Relaxed structures: Pmmn Cu3Al(100) on P21/c LaVO4(011)

3 cells of Cu3Al(100) on 1 of LaVO4(011), with [011] along [100]; the film is strained by −0.1% and −3.0% in the plane and +0.9% along its normal. The learned potential PET-MAD placed the film on the substrate, for up to three pairs of terminations. DFT then relaxed up to 6 Å on each side of the interface, with the rest of the substrate held and the rest of the film rigid, and the same atoms of each slab alone.

The interface (18 Al, 54 Cu, 16 La, 64 O and 16 V atoms), relaxed in r2SCAN+rVV10:
168
Lattice="6.707 0 0 -1.8126 9.9311 0 0 0 46.08" pbc="T T F"
O 0.639 1.717 6.648
O 2.991 0.126 7.391
V 1.866 1.356 7.76
La 5.262 1.487 7.873
O 2.964 2.649 8.197
O -1.017 7.632 8.246
O 5.479 3.839 8.538
O 3.334 9.188 8.676
O 1.023 5.603 9.048
O 0.902 0.809 9.064
La 1.105 8.12 9.242
V 4.45 8.037 9.297
O 3.334 6.784 9.649
V -0.137 4.514 9.673
La 3.185 4.385 9.905
O 5.245 1.676 10.239
O 0.915 3.37 10.382
O -1.466 8.53 10.745
O 5.472 5.191 10.811
O 3.047 0.025 10.921
V 4.162 1.207 11.447
La 0.786 1.089 11.453
O 0.901 7.202 11.527
O 3.199 2.58 11.818
O 2.92 5.327 12.249
O 5.284 0.715 12.624
V 1.948 6.649 12.735
La 5.337 6.804 12.66
O 0.661 2.806 13.262
O 3.108 7.798 13.287
O -0.995 9.214 13.397
O 5.112 4.581 13.74
O 0.87 6.113 13.934
O 2.847 0.997 14.095
La 2.89 3.499 14.211
V -0.5 3.435 14.371
V -0.044 9.769 14.711
La 3.274 9.704 14.871
O 5.13 2.275 14.988
O 5.294 7.091 15.148
O 1.052 8.622 15.342
O 0.452 3.989 15.685
O 0.608 0.466 15.821
O 3.056 5.405 15.796
V 4.216 6.554 16.347
La 0.826 6.4 16.423
O 2.665 2.573 16.503
O 3.264 7.904 16.811
O 4.712 0.673 17.226
O 5.312 6.004 17.534
La 0.443 2.177 17.614
V 3.76 2.022 17.689
O 4.921 3.171 18.241
O 0.661 8.11 18.216
O 0.817 4.587 18.351
O -1.595 9.885 18.694
O 2.682 1.486 18.888
O 2.847 6.301 19.049
La 2.89 8.804 19.165
V -0.5 8.739 19.325
V 1.769 5.142 19.665
La 5.086 5.077 19.825
O 5.13 7.579 19.942
O 0.4 2.464 20.102
O 2.865 3.995 20.296
O 0.452 9.293 20.639
O 4.868 0.778 20.75
O 0.608 5.77 20.775
V 6.025 1.921 21.291
La 2.625 1.755 21.385
O 2.708 7.886 21.409
O 5.066 3.251 21.782
O 4.78 5.984 22.198
O 0.357 1.354 22.505
V 3.827 7.359 22.575
La 0.504 7.485 22.625
O 2.467 3.389 23.155
O 4.956 8.499 23.186
O 2.703 0.007 23.317
O 0.389 5.256 23.721
O 2.707 6.869 23.744
La 4.807 4.153 24.096
O 4.621 1.774 24.35
V 1.445 4.059 24.357
V 3.524 0.51 24.747
La 0.16 0.485 24.826
O 0.286 2.962 24.974
O 0.451 7.859 25.211
O 2.858 9.306 25.32
O 2.653 4.633 25.428
O 5.005 6.027 25.675
O 2.306 0.933 25.824
La 2.778 7.026 26.115
V -0.555 7.102 26.349
O 4.944 8.475 26.633
O 0.742 5.989 27.007
Al 4.873 8.681 28.438
Al 0.976 5.321 28.655
Al 3.843 2.041 28.811
Cu 1.913 0.398 28.912
Cu 6.214 1.204 28.93
Cu 1.435 2.862 28.945
Cu 2.48 9.474 28.949
Cu 5.758 3.67 28.952
Cu 3.373 4.542 28.958
Cu 5.25 6.214 29.025
Cu 0.488 7.874 29.003
Cu 2.933 7.033 29.122
Cu 0.49 0.056 30.956
Cu 2.436 1.744 31.014
Al 0.041 2.549 31.043
Cu 4.343 3.38 31.032
Cu 1.97 4.213 31.042
Cu -0.405 5.057 30.979
Cu 1.474 6.684 31.031
Cu 4.81 0.914 31.058
Al 3.904 5.852 31.117
Cu -0.879 7.534 31.081
Cu 3.486 8.389 31.061
Al 1.085 9.177 31.055
Cu 1.928 0.371 33.121
Cu 6.265 1.18 33.126
Al 3.868 2.014 33.144
Cu 1.481 2.831 33.138
Cu 5.794 3.679 33.117
Al 1.026 5.319 33.14
Cu 5.359 6.144 33.148
Cu 2.951 6.992 33.145
Cu 2.51 9.464 33.147
Cu 3.415 4.487 33.155
Cu 0.585 7.808 33.151
Al 4.904 8.643 33.153
Cu 0.495 0.088 35.248
Al 0.049 2.567 35.248
Cu 4.362 3.399 35.248
Al 3.916 5.878 35.248
Cu 1.523 6.709 35.248
Al 1.076 9.188 35.248
Cu 4.819 0.915 35.25
Cu 2.431 1.747 35.25
Cu 1.98 4.225 35.25
Cu -0.409 5.058 35.25
Cu -0.86 7.535 35.25
Cu 3.458 8.368 35.25
Cu 1.925 0.372 37.336
Cu 6.252 1.21 37.336
Al 3.852 2.036 37.345
Cu 1.464 2.853 37.338
Cu 5.793 3.682 37.336
Cu 3.412 4.521 37.336
Al 1.012 5.346 37.345
Cu 5.331 6.163 37.338
Cu 2.953 6.992 37.336
Cu 0.572 7.831 37.336
Al 4.879 8.657 37.345
Cu 2.491 9.473 37.338
Cu 0.508 0.079 39.437
Cu 4.827 0.907 39.428
Cu 2.443 1.736 39.439
Cu 4.375 3.39 39.437
Cu 1.987 4.218 39.428
Cu -0.397 5.046 39.439
Cu 1.535 6.7 39.437
Cu -0.853 7.528 39.428
Cu 3.47 8.357 39.439
Al 0.053 2.564 39.529
Al 3.92 5.875 39.529
Al 1.08 9.185 39.529

The strained slab of Pmmn Cu3Al(100) alone (18 Al and 54 Cu atoms), relaxed in r2SCAN+rVV10:
72
Lattice="6.707 0 0 -1.8126 9.9311 0 0 0 24" pbc="T T F"
Al 3.858 1.971 6.631
Al 1.017 5.282 6.631
Al 4.885 8.592 6.631
Cu 1.918 0.32 6.745
Cu 6.24 1.15 6.749
Cu 1.462 2.803 6.749
Cu 5.785 3.631 6.744
Cu 3.401 4.46 6.749
Cu 5.329 6.114 6.749
Cu 2.945 6.941 6.745
Cu 0.561 7.771 6.749
Cu 2.489 9.424 6.749
Cu 0.493 0.021 8.838
Cu 2.446 1.695 8.835
Al 0.055 2.509 8.84
Cu 4.36 3.332 8.838
Cu -0.394 5.005 8.835
Al 3.922 5.82 8.841
Cu 1.52 6.642 8.838
Cu 3.473 8.316 8.835
Al 1.082 9.13 8.841
Cu 4.823 0.86 8.862
Cu 1.983 4.17 8.862
Cu -0.857 7.481 8.862
Cu 1.937 0.322 10.938
Cu 6.267 1.142 10.939
Al 3.875 1.969 10.947
Cu 1.49 2.792 10.938
Cu 5.804 3.632 10.938
Cu 3.427 4.452 10.939
Al 1.035 5.279 10.947
Cu 5.357 6.102 10.938
Cu 2.964 6.943 10.938
Cu 0.587 7.763 10.939
Al 4.902 8.59 10.947
Cu 2.518 9.412 10.938
Cu 0.502 0.037 13.046
Cu 4.826 0.863 13.049
Cu 2.438 1.696 13.049
Al 0.056 2.516 13.047
Cu 4.369 3.347 13.046
Cu 1.987 4.174 13.049
Cu -0.402 5.006 13.049
Al 3.923 5.826 13.047
Cu 1.53 6.658 13.046
Cu -0.853 7.484 13.049
Cu 3.465 8.317 13.049
Al 1.083 9.136 13.047
Cu 1.932 0.32 15.134
Cu 6.258 1.159 15.134
Al 3.859 1.984 15.143
Cu 1.471 2.801 15.136
Cu 5.8 3.631 15.134
Cu 3.419 4.469 15.134
Al 1.019 5.295 15.143
Cu 5.338 6.111 15.136
Cu 2.96 6.941 15.134
Cu 0.579 7.779 15.134
Al 4.886 8.605 15.143
Cu 2.498 9.422 15.136
Cu 0.515 0.028 17.236
Cu 4.833 0.856 17.227
Cu 2.45 1.684 17.237
Cu 4.382 3.338 17.236
Cu 1.994 4.166 17.227
Cu -0.39 4.995 17.237
Cu 1.542 6.649 17.236
Cu -0.846 7.476 17.227
Cu 3.477 8.305 17.237
Al 0.06 2.513 17.328
Al 3.927 5.823 17.328
Al 1.087 9.133 17.328
